Relaxed surfaces of TiMg4N4 (Cmcm)

Miller indices refer to the conventional cell with roughly a = 8.4 Å, b = 7.9 Å, c = 6.6 Å. A slab's termination, or an adsorbate's site, needn't be the most stable one. Unless it was free, the lattice is the bulk crystal's, which may come from another functional.

A (110) slab (16 Mg, 16 N and 4 Ti atoms), relaxed in r2SCAN with the first 16 atoms held:
36
Lattice="5.7756 0 0 0 6.5733 0 0 0 24.7702" pbc="T T F"
N 0.842 1.643 10.432
Ti 3.169 4.93 10.433
N 1.276 4.93 10.897
N 3.889 0.007 11.203
N 3.889 3.279 11.203
Mg 0.2 0 11.467
Mg 0.2 3.287 11.467
Mg 2.556 1.643 11.658
Mg 1.655 4.93 13.112
Mg 4.011 0 13.303
Mg 4.011 3.287 13.303
N 0.322 3.294 13.567
N 0.322 6.566 13.567
N 2.935 1.643 13.873
Ti 1.042 1.643 14.337
N 3.369 4.93 14.338
Mg 1.866 4.93 7.519
Mg 4.415 0.075 7.628
Mg 4.415 3.211 7.628
N 0.638 3.316 7.893
N 0.638 6.544 7.893
N 3.354 1.643 8.213
Ti 1.428 1.643 8.524
N 3.695 4.93 8.489
Mg 0.062 4.93 9.164
Mg 4.48 1.643 9.944
Mg 5.507 4.93 14.826
Mg 4.149 1.643 15.606
Ti 2.783 4.93 16.246
N 0.517 1.643 16.281
N 0.858 4.93 16.557
N 3.573 0.029 16.877
N 3.573 3.257 16.877
Mg 5.572 3.362 17.142
Mg 5.572 6.498 17.142
Mg 2.345 1.643 17.251

A (011) slab (40 Mg, 40 N and 10 Ti atoms), relaxed in r2SCAN:
90
Lattice="8.4399 0 0 0 10.2667 0 0 0 27.3235" pbc="T T F"
Mg 1.976 5.22 7.847
Mg 1.595 1.79 7.964
Mg 6.294 1.083 8.076
Mg 4.587 4.462 8.11
Mg 3.73 8.216 8.065
Ti 0.043 9.274 8.082
N 8.322 0.879 8.287
N 3.756 6.239 8.366
N 2.759 3.294 8.481
N 6.881 8.513 8.496
N 1.74 8.591 8.465
N 5.746 2.941 8.614
N 4.333 0.315 8.83
N 0.276 5.415 8.887
Ti 4.205 2.188 9.407
Mg 7.254 6.769 9.531
Mg 7.191 4.06 9.592
Mg 1.399 6.987 9.811
Mg 5.659 9.321 9.927
Mg 2.743 9.676 9.917
Mg 1.417 4.087 10.063
Ti 4.164 6.321 10.342
Mg 8.294 1.139 10.506
N 5.903 5.497 10.698
N 4.094 8.2 10.834
N 8.349 3.094 11.019
N 2.595 5.478 11.038
N 4.211 2.489 11.307
N 0.029 7.473 11.362
N 1.465 10.198 11.366
N 6.796 10.074 11.457
Ti 8.409 9.25 12.108
Mg 5.66 3.896 12.153
Mg 5.563 1.213 12.305
Mg 2.75 1.268 12.257
Mg 3.084 3.963 12.327
Mg 7.015 6.33 12.32
Mg 1.277 6.233 12.414
Mg 2.822 8.719 12.542
Mg 5.413 8.777 12.593
Ti 8.43 3.24 12.918
N 4.103 0.014 13.283
N 6.761 2.403 13.509
N 1.74 2.551 13.474
N 8.266 5.092 13.476
N 4.394 4.505 13.848
N 2.48 7.046 13.849
N 5.899 7.194 13.815
N 0.117 9.582 14.04
Ti 4.23 6.357 14.406
Mg 7.247 0.819 14.73
Mg 1.398 0.877 14.781
Mg 2.943 3.364 14.91
Mg 5.645 3.267 15.004
Mg 1.136 5.634 14.996
Mg 7.097 8.384 15.018
Mg 1.47 8.329 15.066
Ti 4.25 0.347 15.216
Mg 7 5.701 15.17
N 5.864 9.79 15.867
N 4.191 2.124 15.961
N 0.009 7.108 16.016
N 2.755 9.665 15.958
N 1.625 4.118 16.286
N 4.311 6.503 16.305
N 0.126 1.397 16.489
N 6.756 4.1 16.626
Mg 4.366 8.458 16.818
Ti 0.056 3.276 16.981
Mg 2.803 5.51 17.261
Mg 7.001 0.276 17.397
Mg 1.477 10.187 17.407
Mg 2.821 2.61 17.512
Mg 5.468 5.537 17.732
Mg 5.406 2.828 17.793
Ti 0.015 7.408 17.916
N 3.944 4.182 18.436
N 8.327 9.282 18.493
N 6.914 6.656 18.709
N 5.779 1.084 18.828
N 1.461 6.303 18.843
N 2.48 1.006 18.858
N 0.464 3.357 18.958
N 4.338 8.717 19.037
Ti 4.177 0.323 19.242
Mg 8.073 5.134 19.214
Mg 6.366 8.514 19.248
Mg 0.489 1.381 19.259
Mg 2.625 7.807 19.359
Mg 2.244 4.377 19.476

A (101) slab (32 Mg, 32 N and 8 Ti atoms), relaxed in r2SCAN with the first 30 atoms held:
72
Lattice="7.8865 0 0 0 10.6977 0 0 0 25.072" pbc="T T F"
Mg 2.196 2.016 10.732
Mg 1.748 7.365 10.732
N 4.261 1.688 10.988
N 7.568 7.037 10.988
N 1.617 4.035 11.234
N 6.269 4.044 11.245
N 2.326 9.383 11.234
N 5.561 9.392 11.245
N 0.318 1.041 11.491
N 3.625 6.39 11.491
Mg 6.139 0.713 11.747
Mg 5.691 6.062 11.747
Mg 0 2.978 12.066
Mg 3.943 8.327 12.066
Ti 2.672 5.049 12.536
Ti 1.271 10.398 12.536
Mg 3.943 1.771 13.006
Mg 0 7.119 13.006
Mg 5.691 4.035 13.325
Mg 6.139 9.384 13.325
N 3.625 3.708 13.581
N 0.318 9.056 13.581
N 2.326 0.714 13.838
N 5.561 0.705 13.827
N 1.617 6.063 13.838
N 6.269 6.054 13.827
N 7.568 3.061 14.084
N 4.261 8.41 14.084
Mg 1.748 2.733 14.34
Mg 2.196 8.082 14.34
Mg 7.649 3.052 7.938
Mg 4.003 8.384 8.004
Mg 0.512 6.759 8.087
Mg 5.923 10.603 8.163
N 0.34 4.833 8.343
N 3.849 10.466 8.285
Ti 3.456 1.723 8.36
N 1.691 1.891 8.697
N 2.349 7.433 8.682
N 6.306 1.815 8.771
N 3.981 3.639 8.774
N 5.541 7.395 8.786
N 7.621 9.611 8.798
Mg 1.745 9.396 8.984
Mg 2.039 4.111 9.068
Mg 4.015 6.146 9.375
Mg 0.066 0.792 9.515
Ti 5.31 2.98 9.964
Ti 6.604 8.376 9.953
Mg 7.781 5.078 10.309
Mg 3.975 10.367 10.424
Mg 7.855 5.079 14.648
Mg 4.048 10.369 14.763
Ti 6.519 1.769 15.108
Ti 5.225 7.071 15.119
Mg 3.877 3.957 15.557
Mg 7.815 9.301 15.697
Mg 1.904 0.638 16.004
Mg 2.198 6.051 16.088
N 7.849 1.109 16.298
N 5.524 2.933 16.301
N 4.209 5.836 16.274
N 6.289 8.051 16.286
N 2.252 2.858 16.375
N 1.594 8.014 16.39
Ti 0.487 3.026 16.712
N 3.603 10.613 16.729
N 0.094 4.98 16.787
Mg 5.907 4.844 16.909
Mg 3.431 8.687 16.985
Mg 4.18 1.697 17.134
Mg 7.827 7.062 17.068

A (001) slab (16 Mg, 16 N and 4 Ti atoms), relaxed in r2SCAN:
36
Lattice="5.7756 0 0 -0.3911 5.7623 0 0 0 27.8615" pbc="T T F"
N 1.008 1.015 7.403
Mg 5.129 1.998 7.59
Mg 0.954 4.939 7.643
N 3.598 1.96 8.817
N 0.433 3.521 8.846
Ti 1.689 1.898 8.946
Mg 4.193 3.72 9.459
Mg 4.738 1.067 10.434
N 1.196 1.076 10.575
Mg 0.534 4.801 10.667
N 4.185 4.904 10.99
Mg 2.608 0.582 12.18
N 4.257 2.031 12.216
Mg 0.653 2.336 12.215
N 1.618 4.152 12.267
Ti 3.542 3.836 12.433
N 1.221 1.088 13.795
Mg 0.549 4.78 13.91
Mg 4.835 0.983 13.951
N 4.163 4.674 14.066
Ti 1.843 1.927 15.429
N 3.767 1.611 15.595
Mg 4.731 3.427 15.646
N 1.127 3.731 15.646
Mg 2.777 5.18 15.682
N 1.2 0.858 16.872
Mg 4.851 0.961 17.194
N 4.189 4.686 17.286
Mg 0.647 4.695 17.427
Mg 1.191 2.042 18.403
Ti 3.695 3.864 18.916
N 4.952 2.241 19.015
N 1.786 3.802 19.044
Mg 4.431 0.823 20.219
Mg 0.255 3.764 20.272
N 4.377 4.748 20.458

A (110) slab (24 Mg, 24 N and 6 Ti atoms), relaxed in r2SCAN with the first 24 atoms held:
54
Lattice="5.7756 0 0 0 6.5733 0 0 0 30.5325" pbc="T T F"
Mg 0.2 0 11.467
Mg 0.2 3.287 11.467
Mg 2.556 1.643 11.658
Mg 1.655 4.93 13.112
Mg 4.011 0 13.303
Mg 4.011 3.287 13.303
N 0.322 3.294 13.567
N 0.322 6.566 13.567
N 2.935 1.643 13.873
Ti 1.042 1.643 14.337
N 3.369 4.93 14.338
Mg 5.554 4.93 14.866
Mg 4.042 1.643 15.666
N 0.451 1.643 16.194
Ti 2.778 4.93 16.195
N 0.885 4.93 16.659
N 3.498 0.007 16.966
N 3.498 3.279 16.966
Mg 5.585 0 17.229
Mg 5.585 3.287 17.229
Mg 2.165 1.643 17.42
Mg 1.264 4.93 18.875
Mg 3.62 0 19.065
Mg 3.62 3.287 19.065
Mg 1.768 4.93 7.545
Mg 4.337 0.071 7.632
Mg 4.337 3.216 7.632
N 0.554 3.311 7.945
N 0.554 6.549 7.945
N 3.291 1.643 8.225
N 3.604 4.93 8.462
Ti 1.376 1.643 8.555
Mg 5.737 4.93 9.206
Mg 4.472 1.643 9.934
Ti 3.092 4.93 10.41
N 0.844 1.643 10.47
N 1.254 4.93 10.925
N 3.889 3.315 11.18
N 3.889 6.545 11.18
N 5.707 0.028 19.353
N 5.707 3.258 19.353
N 2.566 1.643 19.608
Ti 0.728 1.643 20.122
N 2.976 4.93 20.062
Mg 5.124 4.93 20.598
Mg 3.859 1.643 21.326
Ti 2.444 4.93 21.978
N 0.216 1.643 22.07
N 0.53 4.93 22.308
N 3.266 0.024 22.588
N 3.266 3.262 22.588
Mg 5.258 3.357 22.9
Mg 5.258 6.503 22.9
Mg 2.052 1.643 22.988
